Relaxed point defects in OsMg15Br6Cl26 (R-3m)

Each is one defect in a periodic cell, named by the atoms that it adds and removes. Nearby atoms may have rearranged, and its site needn't be the most stable one. Unless it was free, the lattice is the bulk crystal's, which may come from another functional.

Br in place of one Mg atom (Br7Cl26Mg14Os, charge +3), relaxed in r2SCAN+rVV10:
48
Lattice="7.3015 4.2155 5.9271 -7.3015 4.2155 5.9271 0 -8.431 5.9271" pbc="T T T"
Br 1.625 0.833 1.397
Cl -1.516 3.071 4.382
Cl 1.837 -3.179 4.498
Cl -1.813 -3.106 4.519
Cl 0.075 -0.039 4.503
Cl 3.602 -0.048 4.519
Cl -3.616 0.065 4.526
Cl 1.803 3.139 4.538
Mg -1.687 1.015 5.839
Mg 1.834 -5.1 5.925
Mg -3.64 -2.075 5.892
Mg 0.008 -2.092 5.935
Mg 5.316 0.88 5.933
Os 7.187 4.162 5.907
Mg 1.815 1.024 5.969
Mg 0.065 4.257 5.99
Cl -3.6 2.263 7.149
Cl -0.03 -4.255 7.243
Cl 1.832 -1.106 7.28
Cl -1.828 -1.011 7.252
Cl -0.004 2.11 7.28
Cl 3.634 2.102 7.266
Br 7.214 2.152 7.4
Br 5.48 5.227 7.411
Br 1.398 7.271 10.304
Br 5.385 -5.18 10.356
Cl -3.582 -2.169 10.45
Cl 0.023 -2.097 10.508
Cl 3.64 -2.085 10.511
Cl -1.841 1.01 10.499
Cl 1.845 1.117 10.47
Cl -0.05 4.236 10.515
Br -3.507 -4.172 11.707
Mg 1.827 -0.991 11.809
Mg 5.343 -0.885 11.818
Mg 0.001 2.096 11.812
Mg 1.858 5.085 11.821
Mg 3.445 -4.199 11.864
Mg -1.665 -1.002 11.947
Mg -3.653 2.074 11.854
Cl -3.648 -0.091 13.21
Cl 0.087 0.1 13.241
Cl 3.63 0.061 13.244
Cl -1.834 3.099 13.236
Cl 1.854 3.18 13.25
Cl 1.863 -3.092 13.28
Cl -1.466 -2.953 13.444
Br -0.024 1.997 16.309

Br in place of one Mg atom (Br7Cl26Mg14Os, charge -1), loosely relaxed in r2SCAN+rVV10:
48
Lattice="7.3015 4.2155 5.9271 -7.3015 4.2155 5.9271 0 -8.431 5.9271" pbc="T T T"
Br -0.014 -2.012 1.517
Br -1.818 1.105 1.558
Cl -1.097 2.962 4.393
Cl -1.822 -3.112 4.536
Cl 1.796 -3.073 4.587
Cl -3.643 -0.025 4.581
Cl 3.625 0.016 4.629
Cl 0.048 -0.028 4.669
Cl 1.929 3.192 4.707
Mg -1.854 -5.172 5.902
Mg -3.644 -2.069 5.906
Mg 3.648 -2.111 5.937
Mg 0.017 -2.091 5.985
Mg 5.42 1.012 5.995
Mg -1.817 1.127 6.013
Mg 1.817 1.069 6.034
Mg -5.373 1.01 6.066
Mg 0.004 4.295 6.057
Mg 3.573 4.26 6.083
Cl 0.006 -4.195 7.239
Cl -1.806 -1.088 7.291
Cl 1.856 -1.052 7.362
Cl -3.612 1.866 7.432
Cl 0.037 2.131 7.405
Cl 3.637 2.098 7.405
Br -3.601 -5.049 10.32
Br 7.248 -2.14 10.342
Cl -3.648 -1.716 10.294
Br 5.347 -5.222 10.436
Cl 0.048 -2.099 10.456
Cl 3.624 -2.087 10.536
Cl -1.807 1.136 10.508
Cl 1.816 1.107 10.45
Cl -0.019 4.218 10.574
Mg -1.884 -1.12 11.777
Mg -5.371 -1.038 11.796
Mg 1.789 -0.997 11.78
Mg -0.021 2.114 11.848
Os 7.216 -4.175 11.864
Cl -0.023 0.012 13.144
Cl 3.611 0.075 13.116
Br -5.53 -3.188 13.227
Cl -1.781 -3.103 13.158
Cl -3.637 0.045 13.233
Cl 1.793 3.091 13.231
Cl 1.822 -3.052 13.303
Cl -1.846 3.158 13.269
Br 1.258 -1.11 16.204

Br in place of one Mg atom (Br7Cl26Mg14Os, charge -3), loosely relaxed in r2SCAN+rVV10:
48
Lattice="7.3015 4.2155 5.9271 -7.3015 4.2155 5.9271 0 -8.431 5.9271" pbc="T T T"
Br 1.724 0.983 1.447
Cl -2.329 2.649 4.174
Cl 1.815 -3.198 4.535
Cl 0.016 -0.105 4.514
Cl 2.021 2.984 4.458
Cl -1.787 -3.181 4.557
Cl 3.643 -0.062 4.578
Mg 0.034 -2.125 5.945
Mg -5.392 1.028 5.884
Mg -1.747 1.074 5.858
Mg 1.782 1.096 5.909
Os 7.278 4.196 5.919
Mg -1.839 -5.254 5.951
Mg -3.629 -2.119 5.967
Mg -3.125 4.203 5.984
Cl -1.833 -1.109 7.249
Cl 1.876 -1.071 7.211
Cl -0.004 -4.198 7.291
Cl 3.563 -3.995 7.331
Cl -3.564 2.051 7.288
Cl 3.653 2.053 7.298
Cl 0.014 1.698 7.386
Br -7.29 2.121 7.39
Br 5.496 5.203 7.358
Cl 0.172 -1.386 10.052
Br -5.505 -5.218 10.43
Br 5.492 -5.221 10.397
Br -7.251 -2.146 10.399
Cl 3.702 -2.047 10.427
Cl -3.542 -2.073 10.531
Cl -1.859 1.139 10.504
Cl 1.927 1.181 10.507
Cl 3.624 4.055 10.503
Cl 0.013 4.202 10.483
Mg 1.826 -1.095 11.742
Mg 3.476 -4.224 11.824
Br -0.58 -3.887 11.798
Mg -3.63 2.102 11.822
Mg -0.01 2.071 11.785
Mg -1.861 5.237 11.807
Mg -1.501 -1.518 11.862
Mg -5.331 -1.034 11.952
Cl 0.028 -0.014 13.168
Cl 3.664 0.053 13.19
Cl -1.781 3.177 13.213
Cl 1.807 3.16 13.235
Cl 2.128 -2.933 13.297
Cl -2.582 -2.652 13.764

Br in place of one Mg atom (Br7Cl26Mg14Os, charge -2, atomic moments summing to 0.9 μB), loosely relaxed in r2SCAN+rVV10:
48
Lattice="7.3015 4.2155 5.9271 -7.3015 4.2155 5.9271 0 -8.431 5.9271" pbc="T T T"
Br -0.045 -2.048 1.509
Cl -0.879 2.721 3.946
Cl -1.875 -3.163 4.523
Cl -3.656 0.014 4.546
Cl 2.068 3.107 4.501
Cl 1.771 -3.078 4.598
Cl 0.01 -0.143 4.63
Cl 3.631 -0.025 4.558
Br -3.039 3.863 5.734
Mg -2.027 1.51 5.785
Mg 3.618 -2.091 5.927
Mg 5.394 0.99 5.939
Mg 1.732 1.091 5.866
Os 7.262 4.209 5.92
Mg -3.63 -2.078 5.962
Mg -0.022 -2.089 5.992
Mg -5.392 1.017 6.039
Mg 3.511 4.221 5.954
Cl 0.011 -4.206 7.19
Cl -0.057 2.185 7.219
Cl 3.631 -4.12 7.342
Cl -1.814 -1.217 7.31
Cl 1.84 -1.004 7.323
Cl 3.592 2.068 7.307
Br 1.637 -7.369 7.385
Br 5.441 5.23 7.368
Cl -3.702 1.428 7.641
Br 1.495 7.278 10.311
Br 5.439 -5.219 10.417
Cl -3.657 -1.654 10.354
Cl 1.857 1.066 10.449
Cl -0.04 -2.082 10.456
Cl 3.613 -2.067 10.478
Cl -1.817 1.133 10.52
Cl -0.023 4.204 10.55
Mg -0.499 -4.166 11.763
Mg 1.774 -1.057 11.828
Mg -5.391 -1.008 11.818
Mg 5.416 -0.973 11.83
Mg -0.006 2.114 11.789
Mg -1.884 -1.058 11.874
Cl 0.038 0.118 13.146
Cl 1.815 -3.14 13.167
Cl 3.614 -0.011 13.209
Cl 1.748 3.042 13.196
Cl -1.861 3.166 13.242
Cl -1.391 -2.693 13.55
Br -0.028 2.041 16.269

Br in place of one Os atom (Br7Cl26Mg15, charge -1), loosely relaxed in r2SCAN+rVV10:
48
Lattice="7.3015 4.2155 5.9271 -7.3015 4.2155 5.9271 0 -8.431 5.9271" pbc="T T T"
Br 1.963 1.134 1.612
Br 5.163 2.981 4.25
Cl 3.582 -0.072 4.603
Cl 1.728 3.139 4.604
Cl -1.893 -3.095 4.676
Cl 1.823 -3.115 4.651
Cl -3.631 -0.087 4.677
Cl -0.032 -0.016 4.659
Cl -1.788 3.139 4.65
Mg 3.635 -2.096 5.944
Mg 5.46 1.086 5.906
Mg 0.002 4.197 5.944
Mg 3.671 4.187 5.906
Mg 1.847 -5.238 6.047
Mg -3.684 -2.125 6.01
Mg -0.018 -2.088 6.024
Mg -1.82 1.033 6.023
Mg 1.812 1.047 5.964
Mg -3.613 4.219 6.047
Mg -1.962 -5.247 6.122
Mg -5.527 0.93 6.12
Cl 3.587 2.072 7.316
Cl -0.031 -4.166 7.367
Cl -1.849 -1.065 7.399
Cl 1.805 -1.051 7.36
Cl -3.625 2.059 7.369
Cl -0.008 2.091 7.359
Br 7.275 2.052 7.445
Br 5.414 5.279 7.445
Br 7.086 -1.463 10.157
Br 2.269 6.879 10.157
Cl -0.03 -2.135 10.431
Cl -1.865 1.043 10.431
Cl -3.62 -2.089 10.522
Cl 3.601 -2.054 10.496
Cl 1.826 1.056 10.472
Cl 0.02 4.148 10.496
Mg -1.841 -1.062 11.799
Mg 1.775 -1.08 11.769
Mg -0.049 2.078 11.768
Cl -0.048 -0.027 13.078
Cl -1.745 -3.152 13.211
Cl 1.788 -3.165 13.154
Cl -3.603 0.067 13.211
Cl -1.849 3.132 13.153
Cl 3.515 0.033 13.273
Cl 1.784 3.031 13.271
Br 0.83 0.487 16.169

Br in place of one Os atom (Br7Cl26Mg15, charge -3), loosely relaxed in r2SCAN+rVV10:
48
Lattice="7.3015 4.2155 5.9271 -7.3015 4.2155 5.9271 0 -8.431 5.9271" pbc="T T T"
Br 4.577 2.662 3.791
Br 0.009 -5.944 4.292
Br -5.138 2.981 4.287
Cl 3.52 -0.195 4.54
Cl 1.564 3.137 4.529
Cl -1.849 -3.088 4.639
Cl -3.602 -0.053 4.639
Cl -0.026 -0.014 4.601
Cl 1.87 -3.105 4.658
Cl -1.764 3.178 4.664
Mg 1.886 1.097 5.824
Br 6.684 3.84 5.811
Mg 3.667 -2.074 5.935
Mg 0.035 4.216 5.939
Mg -1.774 -5.246 6.004
Mg 0.031 -2.073 5.97
Mg -5.443 1.095 6.004
Mg -1.786 1.067 5.971
Cl 3.685 2.136 7.19
Cl 0.027 -4.104 7.348
Cl -1.795 -1.034 7.34
Cl 1.822 -0.986 7.33
Cl 0.048 2.074 7.334
Cl -3.552 2.079 7.35
Br -2.254 -6.939 7.816
Br -7.154 1.496 7.819
Cl -3.579 -2.064 10.439
Cl 0.023 -2.055 10.437
Cl -1.769 1.05 10.436
Cl 1.808 1.043 10.45
Cl 3.682 -2.074 10.496
Cl 0.039 4.226 10.493
Mg -1.575 5.691 11.748
Mg -3.667 -4.209 11.842
Mg 4.171 -4.197 11.757
Mg -5.479 -1.065 11.839
Mg -1.803 -1.04 11.804
Mg 3.659 2.115 11.834
Mg 1.842 -1.077 11.855
Mg -0.011 2.133 11.854
Cl -1.749 -3.174 13.106
Cl 1.768 -3.159 13.139
Cl -3.628 0.078 13.098
Cl -1.854 3.101 13.142
Cl -0.006 -0.003 13.176
Cl 3.581 0.129 13.176
Cl 1.9 3.036 13.174
Br -5.32 -3.069 13.38

Br in place of one Os atom (Br7Cl26Mg15, charge -2, atomic moments summing to 0.8 μB), relaxed in r2SCAN+rVV10:
48
Lattice="7.3015 4.2155 5.9271 -7.3015 4.2155 5.9271 0 -8.431 5.9271" pbc="T T T"
Br 2.068 1.194 1.717
Br 5.189 2.998 4.249
Cl 1.836 -3.056 4.624
Cl 3.591 -0.061 4.613
Cl -1.73 3.12 4.625
Cl 1.742 3.143 4.614
Cl -1.96 -2.977 4.728
Cl -3.562 -0.202 4.728
Cl -0.019 -0.009 4.671
Mg 3.621 -2.114 5.935
Mg -0.02 4.196 5.936
Mg -1.923 -5.22 6.022
Mg -0.012 -2.101 6.022
Mg -5.484 0.949 6.023
Mg -1.827 1.042 6.022
Mg 1.821 1.052 5.971
Mg -3.681 -2.121 6.141
Cl -0.016 -4.178 7.34
Cl -3.627 2.076 7.343
Cl 3.603 2.082 7.314
Cl 1.811 -1.04 7.367
Cl 0.004 2.091 7.367
Cl -1.799 -1.037 7.462
Br 7.015 -1.242 10.052
Br 2.426 6.707 10.057
Cl -3.587 -2.072 10.464
Cl -0.025 -2.108 10.463
Cl 3.562 -2.047 10.492
Cl -1.839 1.034 10.463
Cl 1.809 1.046 10.544
Cl 0.007 4.111 10.492
Mg -3.815 -4.235 11.806
Mg 3.682 -4.233 11.813
Mg -5.579 -1.19 11.802
Mg 1.767 -1.077 11.835
Mg -0.051 2.072 11.835
Mg -1.827 5.307 11.813
Mg -1.861 -1.073 11.855
Cl 1.774 -3.199 13.141
Cl -1.886 3.138 13.139
Cl -1.797 -3.192 13.158
Cl -3.665 0.04 13.156
Cl -0.053 -0.029 13.17
Br 5.423 -3.125 13.325
Cl 3.55 0.004 13.291
Cl 1.776 3.076 13.292
Br 0.002 6.262 13.326
Br 0.792 0.466 16.461

Mg in place of one Cl atom (Br6Cl25Mg16Os, charge +1), loosely relaxed in r2SCAN+rVV10:
48
Lattice="7.3015 4.2155 5.9271 -7.3015 4.2155 5.9271 0 -8.431 5.9271" pbc="T T T"
Os 0.006 -0.016 0.076
Br 0 -2.083 1.579
Br -1.795 1.043 1.561
Br 1.793 1.041 1.572
Mg -0.004 0.009 3.372
Br -0.003 -6.381 4.504
Br -5.522 3.191 4.505
Br 5.527 3.196 4.502
Cl -1.821 -3.106 4.556
Cl 1.824 -3.108 4.562
Cl -3.604 -0.025 4.563
Cl 3.603 -0.025 4.564
Cl -1.781 3.134 4.567
Cl 1.778 3.131 4.564
Mg -1.855 -5.157 5.919
Mg 1.852 -5.161 5.927
Mg -3.655 -2.112 5.945
Mg -5.39 0.978 5.935
Mg 5.393 0.98 5.93
Mg -3.542 4.18 5.936
Mg 3.542 4.181 5.924
Mg 3.656 -2.11 5.95
Mg 0.001 -2.033 5.963
Mg -1.748 1.008 5.962
Mg 1.756 1.012 5.967
Mg 0.001 4.223 5.951
Cl -0.001 -4.165 7.28
Cl -1.822 -1.057 7.316
Cl 1.821 -1.055 7.321
Cl -3.597 2.079 7.287
Cl 0.002 2.108 7.321
Cl 3.604 2.083 7.287
Cl -0.002 -2.12 10.504
Cl 3.648 -2.111 10.549
Cl -1.836 1.055 10.511
Cl 1.836 1.059 10.502
Cl -3.649 -2.111 10.559
Cl 0.002 4.218 10.562
Mg -1.81 -1.051 11.863
Mg 1.808 -1.046 11.854
Mg 0.002 2.09 11.857
Cl -1.804 -3.174 13.246
Cl 1.808 -3.168 13.237
Cl -3.646 0.022 13.239
Cl 0 0 13.219
Cl 3.644 0.02 13.234
Cl -1.84 3.148 13.239
Cl 1.845 3.146 13.239

Mg in place of one Cl atom (Br6Cl25Mg16Os, charge -1, atomic moments summing to 1.2 μB), loosely relaxed in r2SCAN+rVV10:
48
Lattice="7.3015 4.2155 5.9271 -7.3015 4.2155 5.9271 0 -8.431 5.9271" pbc="T T T"
Os -0.027 -0.019 0.364
Br -0.047 -2.204 1.657
Br -1.933 1.062 1.659
Mg 0.192 0.112 3.287
Cl 1.824 -3.156 4.549
Cl -1.82 3.155 4.55
Br -0.016 -6.438 4.68
Br -5.58 3.204 4.676
Mg 1.766 1.02 5.619
Mg -0.119 -1.89 5.79
Mg -1.694 0.839 5.791
Mg 3.614 4.186 5.884
Mg -1.86 -5.182 6.046
Mg 1.855 -5.17 6
Mg -3.691 -2.133 6
Mg -5.416 0.981 6.044
Mg -3.548 4.189 6
Cl 1.8 -1.004 7.175
Cl 3.548 2.048 7.167
Cl 0.031 2.06 7.175
Cl -0.011 -4.069 7.275
Cl -3.528 2.023 7.275
Cl -1.944 -1.123 7.41
Cl 1.799 -5.055 10.409
Cl -3.479 4.084 10.407
Cl -3.619 -2.091 10.549
Cl 0.004 -2.073 10.495
Cl -1.793 1.037 10.495
Cl 1.8 1.038 10.54
Cl 5.342 0.992 10.52
Cl 3.533 4.128 10.52
Cl 3.653 -2.065 10.577
Cl 0.039 4.194 10.577
Mg 0.022 -4.232 11.826
Mg -3.654 2.133 11.826
Mg -1.87 5.251 11.81
Mg 1.801 -1.068 11.887
Mg -1.813 -1.048 11.866
Mg -0.024 2.091 11.886
Cl -1.694 -3.179 13.211
Cl 1.809 -3.169 13.239
Cl -0.012 -0.008 13.246
Cl -3.599 0.121 13.211
Cl -1.84 3.149 13.238
Cl 3.579 -0.002 13.313
Cl 1.789 3.099 13.31
Br -5.081 -2.935 13.572
Br -1.97 -1.139 16.176

Mg in place of one Cl atom (Br6Cl25Mg16Os, charge -3), loosely relaxed in r2SCAN+rVV10:
48
Lattice="7.3015 4.2155 5.9271 -7.3015 4.2155 5.9271 0 -8.431 5.9271" pbc="T T T"
Br -0.011 -2.006 1.542
Br -2.732 1.369 2.47
Mg -0.326 0.483 2.975
Br -5.286 2.964 4.409
Mg 1.468 1.072 5.055
Mg -0.25 -1.819 5.534
Mg 3.592 -2.029 5.808
Mg -1.684 0.627 5.91
Mg 5.411 0.999 5.949
Mg 0.142 4.228 5.95
Os -0.06 -8.306 6.013
Mg -5.422 0.99 6.027
Mg -3.624 -2.271 6.133
Mg 4.133 4.199 6.26
Mg -1.409 -6.018 6.464
Cl 1.754 -0.96 6.96
Cl 0.098 2.048 7.11
Cl 0.092 -4.237 7.219
Cl -3.451 2.031 7.178
Cl 3.761 2.067 7.33
Cl -2.03 -1.212 7.632
Cl -5.461 1.106 10.331
Cl -3.472 4.197 10.335
Cl -3.551 -2.02 10.429
Br -1.652 7.354 10.362
Cl -1.579 -5.007 10.459
Cl 0.107 -2.023 10.53
Cl -1.803 1.089 10.471
Cl 2.161 -4.913 10.647
Cl 5.333 0.85 10.637
Cl 1.769 0.956 10.625
Cl -0.02 4.17 10.594
Cl 3.379 3.86 10.688
Cl 3.825 -2.084 10.937
Mg -3.477 -4.265 11.692
Mg -5.43 -0.935 11.708
Mg -1.793 -1.044 11.799
Mg -0.014 2.091 11.911
Mg 1.843 -1.084 12.076
Br -5.311 -3.142 13.133
Cl -3.658 0.091 13.116
Cl -1.84 -3.108 13.189
Cl -1.914 3.126 13.224
Cl -0.138 0.027 13.26
Cl 1.516 -3.09 13.421
Cl 1.65 3.183 13.368
Cl 3.36 0.128 13.501
Br 0.121 2.012 16.193

Mg in place of one Cl atom (Br6Cl25Mg16Os, charge -2, atomic moments summing to 0.3 μB), loosely relaxed in r2SCAN+rVV10:
48
Lattice="7.3015 4.2155 5.9271 -7.3015 4.2155 5.9271 0 -8.431 5.9271" pbc="T T T"
Br 0.008 -2.012 1.531
Br -2.775 1.42 2.453
Mg -0.391 0.421 2.911
Cl 1.821 -3.096 4.437
Br -5.29 3.001 4.404
Cl -1.923 -3.27 4.647
Mg 1.442 0.994 5.228
Mg -0.204 -1.921 5.682
Mg -1.697 0.789 5.883
Mg 5.399 1.013 5.944
Mg -5.406 1 6.009
Mg 0.118 4.232 5.96
Os -0.061 -8.293 6.056
Mg -3.632 -2.27 6.084
Mg 4.048 4.182 6.239
Mg -1.43 -6.01 6.4
Cl 1.741 -0.97 7.009
Cl 0.069 -4.228 7.216
Cl -3.471 2.043 7.231
Cl 0.089 2.034 7.165
Cl 3.723 2.059 7.334
Cl -1.878 -1.176 7.478
Br -7.138 -2.214 10.263
Cl -3.545 -2.042 10.431
Cl -3.577 4.222 10.367
Br -1.652 7.378 10.378
Cl -1.604 -5.113 10.513
Cl 0.088 -2.042 10.526
Cl -1.81 1.09 10.464
Cl 2.064 -5.048 10.609
Cl 1.784 0.986 10.595
Cl -0.012 4.187 10.583
Cl 3.504 3.926 10.691
Cl 3.808 -2.12 10.882
Mg -3.497 -4.258 11.741
Mg -5.416 -0.937 11.723
Mg -3.697 2.169 11.749
Mg -1.793 -1.038 11.807
Mg -0.01 2.101 11.895
Mg 1.856 -1.073 12.041
Cl -3.655 0.091 13.131
Br -5.338 -3.131 13.208
Cl -1.835 -3.108 13.201
Cl -0.103 0.029 13.238
Cl -1.912 3.137 13.209
Cl 1.711 3.168 13.33
Cl 1.563 -3.108 13.382
Cl 3.431 0.118 13.453

Mg in place of one Br atom (Br5Cl26Mg16Os, charge +1), relaxed in r2SCAN+rVV10:
48
Lattice="7.3015 4.2155 5.9271 -7.3015 4.2155 5.9271 0 -8.431 5.9271" pbc="T T T"
Mg -1.316 0.85 2.515
Cl -1.794 3.017 4.443
Cl 1.798 -3.116 4.53
Cl -3.539 0.035 4.48
Cl -0.069 0.04 4.52
Cl 3.6 0.003 4.532
Cl -1.824 -3.17 4.572
Cl 1.84 3.164 4.574
Mg -0.032 -2.18 5.954
Mg 1.873 1.116 5.956
Mg -1.853 1.059 6.083
Cl 1.773 -1.026 7.221
Cl -0.016 -4.232 7.287
Cl -1.834 -1.071 7.287
Cl -3.68 2.13 7.263
Cl 0.003 2.122 7.278
Cl 3.654 2.125 7.293
Br 1.649 -7.323 7.428
Br 7.166 2.241 7.43
Cl -1.829 1.055 10.434
Cl -3.634 -2.11 10.468
Cl 0.02 -2.143 10.462
Cl 3.637 -2.106 10.47
Cl 1.859 1.053 10.464
Cl 0.005 4.201 10.473
Mg -3.673 -4.2 11.808
Mg 0.079 -4.207 11.834
Mg 5.495 -1.196 11.845
Mg 1.842 -1.064 11.815
Mg -5.456 -0.98 11.799
Mg -1.809 -1.049 11.791
Mg 3.674 2.043 11.836
Mg -3.654 2.109 11.815
Mg 0.001 2.089 11.796
Mg -1.878 5.217 11.807
Mg 1.797 5.276 11.819
Mg 3.798 -4.159 11.875
Os 6.941 -4.003 12.017
Cl -1.82 -3.221 13.127
Cl 0.01 -0.012 13.143
Cl 1.867 3.18 13.141
Cl 1.907 -3.16 13.216
Cl 3.69 -0.073 13.212
Cl -3.641 0.014 13.165
Cl -1.838 3.144 13.167
Br -1.819 -1.028 16.238
Br -0.013 2.091 16.233
Br 1.674 -0.97 16.351

Mg in place of one Br atom (Br5Cl26Mg16Os, charge +3, atomic moments summing to 1.7 μB), loosely relaxed in r2SCAN+rVV10:
48
Lattice="7.3015 4.2155 5.9271 -7.3015 4.2155 5.9271 0 -8.431 5.9271" pbc="T T T"
Br -0.034 -1.97 1.436
Cl -1.835 -3.039 4.519
Cl -3.529 -0.027 4.453
Cl -0.143 -0.024 4.506
Cl 3.562 0.077 4.549
Cl 1.704 3.077 4.476
Cl 1.768 -3.045 4.606
Cl -1.802 3.127 4.575
Mg -1.812 -5.151 5.865
Mg 1.796 1.085 5.94
Mg -3.708 -2.147 6.129
Mg 0.057 -2.07 6.133
Mg -1.811 1.157 6.102
Cl -0.062 -4.214 7.288
Cl -1.849 -1.019 7.313
Cl 1.853 -0.929 7.322
Cl -3.714 2.123 7.259
Cl 0.066 2.143 7.31
Cl 3.785 2.343 7.286
Br 1.658 -7.355 7.392
Mg 5.437 3.093 8.973
Br 7.283 -2.074 10.326
Cl 0.064 4.223 10.426
Cl -3.655 -2.064 10.502
Cl 0.018 -2.092 10.471
Cl 3.723 -2.038 10.497
Cl -1.84 1.105 10.464
Cl 1.908 1.107 10.516
Mg 3.42 -4.184 11.528
Mg -1.817 5.166 11.657
Mg -3.57 -4.171 11.818
Os 7.223 -4.075 11.805
Mg -1.817 -1.009 11.819
Mg 1.796 -1.013 11.826
Mg -5.408 -0.921 11.84
Mg -3.632 2.146 11.846
Mg -0.008 2.108 11.801
Mg 1.884 5.226 11.76
Mg -0.041 -4.158 11.852
Cl 1.907 -3.166 13.138
Cl -1.832 -3.13 13.227
Cl 3.72 -0.072 13.237
Cl 0.011 0.041 13.174
Cl -3.642 0.079 13.223
Cl -1.818 3.249 13.174
Cl 1.814 3.245 13.205
Br 1.825 -1.055 16.258
Br -1.783 -0.962 16.252

Mg in place of one Br atom (Br5Cl26Mg16Os, charge -1, atomic moments summing to 1.8 μB), loosely relaxed in r2SCAN+rVV10:
48
Lattice="7.3015 4.2155 5.9271 -7.3015 4.2155 5.9271 0 -8.431 5.9271" pbc="T T T"
Br 1.834 1.098 1.547
Mg -1.811 1.043 2.752
Cl 1.847 -3.134 4.546
Cl -3.481 -0.008 4.529
Cl 3.632 -0.043 4.543
Cl -1.737 3.014 4.526
Cl -1.816 -3.176 4.589
Cl -0.04 0.018 4.61
Cl 1.842 3.155 4.59
Mg 1.791 -5.281 5.904
Mg 0.004 -2.182 5.927
Mg 1.886 1.077 5.924
Mg 5.466 1.081 5.896
Mg -1.793 1.031 6.164
Cl 1.799 -1.044 7.244
Cl 0.042 -4.157 7.297
Cl -1.82 -1.105 7.33
Cl 3.617 2.029 7.293
Cl -3.634 2.091 7.296
Cl 0.044 2.121 7.329
Br 7.268 2.067 7.465
Cl 3.487 -2.017 10.338
Cl -1.816 1.041 10.438
Cl 1.835 1.081 10.448
Cl -3.599 -2.111 10.459
Cl -0.026 -2.137 10.451
Cl 0.025 4.161 10.452
Mg -3.748 -4.195 11.845
Mg 0.09 -4.217 11.83
Mg -1.83 -1.067 11.817
Mg 1.824 -1.058 11.781
Mg 3.694 2.02 11.831
Mg -3.648 2.1 11.827
Mg 0.004 2.109 11.811
Mg 1.758 5.331 11.836
Mg 3.845 -4.082 11.876
Mg 5.452 -1.304 11.879
Os 6.406 -3.713 12.336
Cl -1.798 -3.247 13.114
Cl 0.009 -0.01 13.13
Cl 1.907 3.168 13.109
Cl 1.839 -3.144 13.184
Cl -3.627 0.015 13.156
Cl 3.64 -0.032 13.185
Cl -1.829 3.127 13.151
Br -1.835 -1.138 16.153
Br 1.967 -1.14 16.177
Br 0.059 2.158 16.16

Mg in place of one Br atom (Br5Cl26Mg16Os, charge -3), loosely relaxed in r2SCAN+rVV10:
48
Lattice="7.3015 4.2155 5.9271 -7.3015 4.2155 5.9271 0 -8.431 5.9271" pbc="T T T"
Mg -2.008 0.806 2.657
Cl -1.815 -3.03 4.502
Cl 1.953 -3.035 4.55
Cl -3.52 0.01 4.597
Cl -1.714 3.074 4.56
Cl 0 0.023 4.707
Cl 3.626 0.119 4.701
Cl 1.824 3.106 4.657
Mg -0.015 -2.238 5.89
Mg 3.694 -2.012 5.956
Mg -1.803 1.028 6.142
Mg 1.788 1.005 6.079
Mg 5.174 1.675 6.248
Os 6.017 4.112 6.474
Cl 0.036 -4.255 7.205
Cl 1.721 -1.186 7.31
Cl -1.811 -1.111 7.344
Cl -3.598 2.12 7.293
Cl -0.059 2.147 7.384
Br -7.144 2.082 7.517
Cl 3.26 1.743 7.721
Br -7.047 -1.772 9.95
Br -5.207 -5.331 10.176
Cl 3.407 -1.983 10.23
Cl -3.51 -2.048 10.42
Cl 0.163 4.113 10.393
Cl -0.032 -2.113 10.451
Cl -1.803 1.107 10.463
Cl 1.791 1.068 10.489
Mg 5.687 -1.899 11.726
Mg 1.755 5.34 11.75
Mg -3.675 -4.176 11.809
Mg 0.039 -4.209 11.841
Mg 3.685 -4.038 11.752
Mg -5.449 -1.043 11.759
Mg -1.798 -1.009 11.836
Mg 1.855 -1.02 11.786
Mg 3.713 1.972 11.828
Mg 0.025 2.214 11.842
Cl -1.784 -3.187 13.117
Cl 3.667 -0.055 13.128
Cl 0.021 0.047 13.114
Cl 1.989 3.176 13.107
Cl 1.748 -3.097 13.169
Cl -3.604 0.05 13.152
Cl -1.805 3.222 13.151
Br -5.417 -3.09 13.297
Br -1.506 -1.245 15.915

Mg in place of one Br atom (Br5Cl26Mg16Os, charge +2, atomic moments summing to 0.9 μB), loosely relaxed in r2SCAN+rVV10:
48
Lattice="7.3015 4.2155 5.9271 -7.3015 4.2155 5.9271 0 -8.431 5.9271" pbc="T T T"
Br -0.023 -2.086 1.518
Br 1.604 1.049 1.551
Mg -1.7 -0.238 2.519
Cl -3.477 0.021 4.364
Cl -1.821 -3.066 4.534
Cl -0.09 0.018 4.507
Cl 1.78 -3.122 4.598
Cl 3.59 0.029 4.578
Cl -1.778 3.136 4.554
Cl 1.809 3.139 4.553
Mg 3.641 -2.109 5.934
Mg 1.84 -5.173 5.98
Mg -0.001 -2.104 6.019
Mg 1.861 1.119 5.977
Mg -1.789 1.139 6.057
Os 7.009 4.317 6.154
Cl -3.689 2.097 7.228
Cl -0.076 -4.197 7.319
Cl -1.856 -1.014 7.267
Cl 1.803 -0.974 7.283
Cl 0.062 2.14 7.312
Cl 3.772 2.249 7.328
Cl 0.018 4.19 10.432
Br 7.221 -2.185 10.47
Cl -3.694 -2.083 10.545
Cl 0.005 -2.111 10.492
Cl 3.679 -2.037 10.484
Cl -1.862 1.066 10.469
Cl 1.872 1.07 10.459
Mg 3.638 -4.16 11.669
Mg 1.867 5.253 11.701
Mg -3.611 -4.21 11.805
Mg -1.828 -1.032 11.839
Mg 1.803 -1.029 11.829
Mg 5.436 -0.912 11.799
Mg -0.002 2.081 11.783
Mg -1.834 5.158 11.774
Mg 0.021 -4.175 11.862
Mg 3.648 2.074 11.874
Cl 1.868 3.227 13.105
Cl -1.838 -3.165 13.208
Cl 1.939 -3.152 13.184
Cl 0.007 0.025 13.176
Cl 3.673 -0.017 13.222
Cl -1.819 3.157 13.189
Cl -3.654 0.035 13.25
Br -1.755 -1.038 16.271
Br 1.76 -1.006 16.265
